Relaxed structures from a DFT study of trimethyl(pyrrolidino)silane adsorbed on amorphous SiO2 with 4.1 Si-CH3 per nm²

They can include metastable forms and reference structures, such as a clean host or a free molecule. Learned potentials proposed many of the starting structures, and made any amorphous part.

A slab (C13H41NO54Si30), relaxed in r2SCAN+rVV10 with the first 34 atoms held:
139
Lattice="12.0481 0 0 -0.1842 12.0409 0 0 0 35" pbc="T T F"
H 6.495 8.504 5
H 1.397 2.37 5.221
H 5.891 4.253 5.189
H 11.44 11.547 5.236
O 0.269 11.591 5.618
O 0.771 2.226 5.933
O 8.161 3.645 6.092
H 10.633 4.226 6.212
Si 6.606 3.958 6.436
Si 6.571 8.685 6.449
Si 0.771 0.764 6.654
O 7.192 10.182 6.744
H 2.94 4.14 6.884
Si 9.444 3.98 7.027
O 5.941 2.668 7.147
O 7.549 7.546 7.092
O 5.076 8.57 7.086
O 2.237 0.405 7.21
O 6.488 5.182 7.481
O 9.145 0.083 7.704
O 11.695 0.874 7.784
O 9.067 5.368 7.81
O 3.884 10.753 7.875
O 9.703 2.679 7.951
Si 7.654 6.183 7.968
Si 7.948 10.878 8
Si 3.326 0.06 8.346
Si 10.2 1.178 8.301
Si 4.285 9.267 8.312
O 8.806 9.659 8.647
O 2.967 8.441 8.835
O 6.863 11.426 9.101
O 5.329 9.28 9.562
O 2.308 11.819 9.685
Si 2.997 4.309 8.335
O 2.995 5.904 8.477
O 4.47 1.164 8.66
Si 5.356 2.519 8.665
O 4.363 3.743 8.986
O 1.774 3.645 9.173
O 7.329 6.459 9.525
Si 2.852 7.031 9.596
O 6.518 2.632 9.806
O 10.341 1.088 9.901
Si 9.223 9.489 10.204
O 1.427 6.808 10.346
O 10.703 10.052 10.438
O 11.716 3.275 10.597
O 4.15 7.031 10.584
Si 1.287 3.343 10.691
O 9.046 7.977 10.716
Si 7.105 11.462 10.712
O 9.027 3.142 10.82
Si 10.448 2.331 10.939
Si 4.988 8.397 10.918
Si 7.575 2.416 11.019
Si 7.708 7.089 10.96
Si 2.03 0.321 11.129
O 7.926 0.848 11.053
O 8.202 10.359 11.094
O 1.984 1.955 11.199
O 0.343 11.861 11.364
O 6.43 7.962 11.514
O 1.671 4.592 11.694
Si 11.46 10.613 11.749
Si 1.188 6.155 11.82
O 5.887 11.239 11.751
O 3.988 9.246 11.863
O 8.062 5.983 12.061
O 0.34 9.362 12.187
O 2.807 11.658 12.23
O 10.746 1.764 12.412
O 7.049 2.741 12.524
O 11.747 6.194 12.475
O 1.971 7.215 12.797
Si 3.394 10.313 12.931
O 10.414 11.19 12.864
H 10.431 4.334 13.14
H 8.945 3.473 13.245
Si 1.174 8.561 13.319
Si 5.993 11.221 13.413
Si 10.303 0.647 13.502
Si 8.588 5.85 13.607
C 9.511 4.255 13.719
H 8.307 10.344 13.704
O 8.736 0.966 13.808
H 3.501 2.185 13.774
H 7.074 9.096 13.753
O 6.193 0.706 13.933
Si 7.346 1.835 13.887
O 2.273 9.596 13.864
Si 11.314 6.676 14.014
O 9.726 6.998 13.955
O 4.565 10.683 13.953
H 1.81 2.605 14.067
H 4.142 5.131 14.147
C 7.307 10.117 14.062
O 0.077 8.055 14.39
H 2.416 0.995 14.468
C 2.667 2.058 14.468
H 6.362 5.377 14.541
H 6.733 7.102 14.567
H 9.767 3.951 14.731
H 2.495 4.894 14.696
C 7.15 6.106 14.733
H 0.267 0.58 14.905
H -0.017 4.463 14.916
C 3.509 5.123 15.042
C 11.258 0.798 15.062
H 7.299 10.153 15.154
C 11.839 5.459 15.313
H 11.178 1.802 15.484
C 7.176 2.78 15.45
H 6.165 3.196 15.519
H 4.461 7.027 15.488
H 2.708 7.118 15.515
H 7.893 3.578 15.607
H 10.877 0.09 15.802
H 0.706 5.824 15.782
H 7.434 6.036 15.785
C 3.556 6.482 15.768
N 3.964 4.121 16.029
H 11.085 5.368 16.098
H 5.039 0.997 16.235
Si 3.149 2.597 16.186
H 7.284 2.06 16.266
H 0.916 3.461 16.914
C 4.29 1.332 16.954
C 4.424 4.825 17.228
H 5.497 5.06 17.163
H 3.716 0.455 17.264
C 1.634 2.729 17.291
C 3.607 6.113 17.25
H 1.119 1.768 17.37
H 2.602 5.897 17.627
H 4.807 1.717 17.836
H 4.044 6.896 17.871
H 4.282 4.213 18.123
H 1.912 3.032 18.305

A slab (C13H41NO54Si30), relaxed in r2SCAN+rVV10 with the first 34 atoms held:
139
Lattice="12.0481 0 0 -0.1842 12.0409 0 0 0 35" pbc="T T F"
H 6.495 8.504 5
H 1.397 2.37 5.221
H 5.891 4.253 5.189
H 11.44 11.547 5.236
O 0.269 11.591 5.618
O 0.771 2.226 5.933
O 8.161 3.645 6.092
H 10.633 4.226 6.212
Si 6.606 3.958 6.436
Si 6.571 8.685 6.449
Si 0.771 0.764 6.654
O 7.192 10.182 6.744
H 2.94 4.14 6.884
Si 9.444 3.98 7.027
O 5.941 2.668 7.147
O 7.549 7.546 7.092
O 5.076 8.57 7.086
O 2.237 0.405 7.21
O 6.488 5.182 7.481
O 9.145 0.083 7.704
O 11.695 0.874 7.784
O 9.067 5.368 7.81
O 3.884 10.753 7.875
O 9.703 2.679 7.951
Si 7.654 6.183 7.968
Si 7.948 10.878 8
Si 3.326 0.06 8.346
Si 10.2 1.178 8.301
Si 4.285 9.267 8.312
O 8.806 9.659 8.647
O 2.967 8.441 8.835
O 6.863 11.426 9.101
O 5.329 9.28 9.562
O 2.308 11.819 9.685
Si 2.994 4.305 8.332
O 2.994 5.898 8.478
O 4.471 1.162 8.658
Si 5.354 2.518 8.665
O 4.358 3.739 8.989
O 1.764 3.629 9.15
O 7.333 6.45 9.531
Si 2.849 7.03 9.591
O 6.512 2.625 9.812
O 10.337 1.09 9.903
Si 9.224 9.485 10.204
O 1.418 6.816 10.328
O 10.704 10.046 10.444
O 11.698 3.284 10.582
O 4.145 7.03 10.583
Si 1.27 3.342 10.668
O 9.043 7.974 10.713
Si 7.105 11.455 10.711
O 9.013 3.139 10.833
Si 10.439 2.334 10.94
Si 4.98 8.399 10.915
Si 7.565 2.405 11.027
Si 7.703 7.091 10.966
Si 2.026 0.318 11.13
O 7.925 0.84 11.059
O 8.203 10.355 11.093
O 1.956 1.951 11.187
O 0.349 11.837 11.374
O 6.422 7.963 11.511
O 1.673 4.594 11.655
Si 1.189 6.157 11.8
O 3.973 9.258 11.844
Si 11.452 10.6 11.763
O 5.888 11.227 11.75
O 8.056 6.012 12.094
O 0.307 9.34 12.222
O 2.813 11.681 12.243
O 10.753 1.772 12.412
O 7.029 2.718 12.533
O 11.754 6.184 12.46
H 3.596 3.053 12.775
O 1.98 7.215 12.773
Si 3.392 10.318 12.927
O 10.405 11.198 12.865
H 10.383 4.302 13.172
H 8.856 3.509 13.257
Si 1.182 8.546 13.33
Si 6.005 11.188 13.412
Si 10.314 0.657 13.506
Si 8.602 5.887 13.636
C 9.456 4.256 13.745
H 7.127 9.073 13.675
H 8.326 10.351 13.727
O 8.753 0.986 13.827
O 6.219 0.664 13.949
Si 7.343 1.817 13.895
C 3.607 3.013 13.863
H 3.087 5.12 13.908
O 2.27 9.601 13.853
O 4.572 10.66 13.947
H 1.456 2.818 13.993
Si 11.36 6.634 14.018
O 9.778 6.99 13.978
C 7.322 10.081 14.043
H 4.468 2.416 14.168
H 2.322 1.323 14.398
O 0.124 8.006 14.42
C 2.35 2.411 14.478
C 3.657 4.394 14.502
H 4.68 4.777 14.559
H 6.768 7.178 14.626
H 6.424 5.452 14.681
H 9.691 3.939 14.758
C 7.21 6.196 14.804
H 0.277 0.53 14.913
H 11.792 4.35 14.942
C 11.277 0.792 15.063
H 7.281 10.062 15.134
C 11.932 5.383 15.249
H 0.955 5.523 15.421
H 11.234 1.803 15.474
C 7.13 2.752 15.465
H 6.101 3.109 15.539
H 7.795 3.593 15.63
H 4.088 7.128 15.669
H 10.867 0.107 15.809
N 3.067 4.211 15.833
H 7.553 6.168 15.84
C 2.433 2.892 15.928
H 11.426 5.53 16.207
H 2.419 7.321 16.201
H 7.277 2.037 16.279
H 1.447 2.96 16.401
H 3.033 2.185 16.522
C 3.416 7.011 16.524
H 5.907 5.05 17.209
Si 3.423 5.252 17.16
H 3.746 7.713 17.294
C 5.099 4.897 17.927
H 1.115 5.182 18.089
H 5.162 3.865 18.28
C 2.119 4.987 18.472
H 5.29 5.553 18.782
H 2.139 3.964 18.854
H 2.289 5.655 19.32

A slab (C13H41NO54Si30), relaxed in r2SCAN+rVV10 with the first 34 atoms held:
139
Lattice="12.0481 0 0 -0.1842 12.0409 0 0 0 35" pbc="T T F"
H 6.495 8.504 5
H 1.397 2.37 5.221
H 5.891 4.253 5.189
H 11.44 11.547 5.236
O 0.269 11.591 5.618
O 0.771 2.226 5.933
O 8.161 3.645 6.092
H 10.633 4.226 6.212
Si 6.606 3.958 6.436
Si 6.571 8.685 6.449
Si 0.771 0.764 6.654
O 7.192 10.182 6.744
H 2.94 4.14 6.884
Si 9.444 3.98 7.027
O 5.941 2.668 7.147
O 7.549 7.546 7.092
O 5.076 8.57 7.086
O 2.237 0.405 7.21
O 6.488 5.182 7.481
O 9.145 0.083 7.704
O 11.695 0.874 7.784
O 9.067 5.368 7.81
O 3.884 10.753 7.875
O 9.703 2.679 7.951
Si 7.654 6.183 7.968
Si 7.948 10.878 8
Si 3.326 0.06 8.346
Si 10.2 1.178 8.301
Si 4.285 9.267 8.312
O 8.806 9.659 8.647
O 2.967 8.441 8.835
O 6.863 11.426 9.101
O 5.329 9.28 9.562
O 2.308 11.819 9.685
Si 2.997 4.307 8.335
O 2.998 5.901 8.479
O 4.47 1.164 8.659
Si 5.356 2.518 8.665
O 4.363 3.742 8.986
O 1.775 3.637 9.169
O 7.327 6.459 9.525
Si 2.854 7.031 9.594
O 6.515 2.629 9.81
O 10.339 1.086 9.901
Si 9.221 9.486 10.204
O 1.428 6.813 10.339
O 10.703 10.042 10.44
O 11.711 3.273 10.592
O 4.149 7.033 10.586
Si 1.282 3.34 10.685
O 9.043 7.975 10.715
Si 7.104 11.461 10.712
O 9.023 3.142 10.819
Si 10.443 2.33 10.936
Si 4.986 8.4 10.919
Si 7.574 2.413 11.022
Si 7.705 7.088 10.961
Si 2.023 0.318 11.129
O 7.927 0.846 11.054
O 8.2 10.357 11.093
O 1.976 1.952 11.202
O 0.338 11.853 11.358
O 6.427 7.961 11.516
O 1.667 4.592 11.683
Si 1.184 6.155 11.808
Si 11.458 10.604 11.751
O 5.886 11.242 11.752
O 3.983 9.255 11.859
O 8.065 5.982 12.058
O 0.338 9.357 12.198
O 2.793 11.665 12.245
O 10.741 1.761 12.407
O 11.735 6.202 12.441
O 7.049 2.734 12.529
O 1.966 7.202 12.799
Si 3.386 10.313 12.936
O 10.409 11.185 12.861
H 10.416 4.322 13.113
H 8.945 3.443 13.261
Si 1.172 8.549 13.327
Si 5.988 11.221 13.416
Si 10.302 0.643 13.498
Si 8.586 5.833 13.606
C 9.509 4.239 13.712
H 7.067 9.095 13.743
H 8.301 10.343 13.707
O 8.738 0.96 13.816
H 3.16 1.847 13.799
O 6.19 0.705 13.941
Si 7.346 1.83 13.894
H 4.245 3.877 13.879
O 2.272 9.585 13.867
H 1.643 2.717 13.986
Si 11.326 6.648 13.997
O 9.736 6.961 13.977
O 4.558 10.687 13.954
C 7.3 10.113 14.06
C 2.617 2.539 14.445
H 2.82 4.738 14.443
O 0.075 8.032 14.392
H 6.337 5.393 14.51
C 3.43 3.847 14.615
H 6.753 7.107 14.572
H 9.791 3.957 14.723
C 7.143 6.097 14.722
H 0.302 0.614 14.83
H -0.035 4.392 14.834
C 11.294 0.799 15.034
C 11.929 5.403 15.232
H 7.289 10.14 15.152
H 4.485 6.814 15.373
H 11.203 1.796 15.471
C 7.193 2.778 15.457
H 6.227 3.29 15.513
H 7.975 3.506 15.645
H 0.871 5.717 15.565
H 2.755 6.879 15.686
H 10.967 0.07 15.778
H 7.417 6.002 15.773
H 2.431 0.87 15.866
C 2.521 1.958 15.858
N 3.952 3.824 15.991
H 4.65 1.821 16.148
H 11.287 5.372 16.115
C 3.73 6.744 16.158
H 7.214 2.044 16.268
H 1.669 2.383 16.398
C 3.817 2.454 16.487
H 3.877 7.591 16.834
Si 3.851 5.141 17.111
H 3.808 2.428 17.58
H 6.286 5.24 17.606
H 1.429 4.947 17.713
C 5.377 5.115 18.195
C 2.372 4.989 18.261
H 5.46 4.163 18.727
H 2.433 4.091 18.882
H 2.324 5.846 18.939
H 5.345 5.908 18.946

A slab (C13H41NO54Si30), relaxed in r2SCAN+rVV10 with the first 34 atoms held:
139
Lattice="12.0481 0 0 -0.1842 12.0409 0 0 0 35" pbc="T T F"
H 6.495 8.504 5
H 1.397 2.37 5.221
H 5.891 4.253 5.189
H 11.44 11.547 5.236
O 0.269 11.591 5.618
O 0.771 2.226 5.933
O 8.161 3.645 6.092
H 10.633 4.226 6.212
Si 6.606 3.958 6.436
Si 6.571 8.685 6.449
Si 0.771 0.764 6.654
O 7.192 10.182 6.744
H 2.94 4.14 6.884
Si 9.444 3.98 7.027
O 5.941 2.668 7.147
O 7.549 7.546 7.092
O 5.076 8.57 7.086
O 2.237 0.405 7.21
O 6.488 5.182 7.481
O 9.145 0.083 7.704
O 11.695 0.874 7.784
O 9.067 5.368 7.81
O 3.884 10.753 7.875
O 9.703 2.679 7.951
Si 7.654 6.183 7.968
Si 7.948 10.878 8
Si 3.326 0.06 8.346
Si 10.2 1.178 8.301
Si 4.285 9.267 8.312
O 8.806 9.659 8.647
O 2.967 8.441 8.835
O 6.863 11.426 9.101
O 5.329 9.28 9.562
O 2.308 11.819 9.685
Si 2.996 4.307 8.334
O 2.996 5.901 8.479
O 4.47 1.164 8.659
Si 5.356 2.518 8.666
O 4.363 3.742 8.986
O 1.773 3.637 9.168
O 7.328 6.457 9.525
Si 2.854 7.031 9.595
O 6.515 2.629 9.811
O 10.339 1.086 9.9
Si 9.222 9.486 10.204
O 1.428 6.812 10.341
O 10.704 10.04 10.44
O 11.711 3.273 10.593
O 4.149 7.033 10.585
Si 1.282 3.339 10.684
O 9.044 7.974 10.715
Si 7.104 11.461 10.712
O 9.023 3.141 10.819
Si 10.444 2.329 10.936
Si 4.987 8.4 10.919
Si 7.573 2.413 11.022
Si 7.706 7.087 10.961
Si 2.023 0.316 11.129
O 7.927 0.846 11.054
O 8.201 10.357 11.093
O 1.974 1.95 11.199
O 0.339 11.848 11.361
O 6.428 7.96 11.515
O 1.67 4.59 11.684
Si 1.186 6.153 11.81
Si 11.458 10.6 11.753
O 5.886 11.242 11.753
O 3.985 9.253 11.86
O 8.069 5.983 12.06
O 0.333 9.351 12.204
O 2.794 11.663 12.244
O 10.741 1.759 12.407
O 11.739 6.198 12.448
O 7.05 2.734 12.53
O 1.969 7.2 12.8
Si 3.387 10.312 12.936
O 10.408 11.182 12.861
H 10.42 4.322 13.109
H 8.949 3.441 13.256
Si 1.174 8.545 13.33
Si 5.989 11.221 13.416
Si 10.303 0.641 13.497
Si 8.589 5.831 13.607
C 9.513 4.237 13.709
H 7.063 9.094 13.746
H 8.3 10.339 13.706
O 8.738 0.957 13.815
H 3.265 1.818 13.792
O 6.191 0.705 13.941
Si 7.348 1.829 13.894
H 1.709 2.626 13.945
H 4.238 3.909 13.904
O 2.273 9.584 13.867
Si 11.33 6.642 14.004
O 9.74 6.958 13.982
O 4.558 10.687 13.954
C 7.3 10.112 14.061
C 2.676 2.479 14.43
O 0.081 8.024 14.399
H 2.775 4.679 14.502
H 6.341 5.384 14.505
C 3.429 3.813 14.641
H 6.753 7.1 14.572
H 9.796 3.95 14.718
C 7.144 6.091 14.721
H 0.304 0.614 14.829
H -0.002 4.392 14.825
C 11.295 0.796 15.033
C 11.924 5.392 15.24
H 7.29 10.141 15.153
H 4.494 6.758 15.423
H 11.201 1.791 15.472
C 7.199 2.775 15.46
H 6.227 3.274 15.526
H 7.975 3.511 15.641
H 0.847 5.724 15.612
H 2.764 6.812 15.734
H 10.971 0.064 15.776
H 2.495 0.785 15.822
C 2.562 1.875 15.832
H 7.415 5.993 15.773
N 3.954 3.766 16.016
H 11.255 5.327 16.1
H 4.688 1.773 16.169
C 3.74 6.681 16.208
H 7.237 2.039 16.269
H 1.69 2.273 16.36
C 3.835 2.387 16.494
H 3.88 7.525 16.887
Si 3.867 5.072 17.15
H 3.801 2.35 17.587
H 6.307 5.178 17.621
H 1.448 4.9 17.761
C 5.404 5.034 18.217
C 2.394 4.909 18.306
H 5.499 4.071 18.727
H 2.444 3.99 18.896
H 2.363 5.743 19.012
H 5.376 5.81 18.986
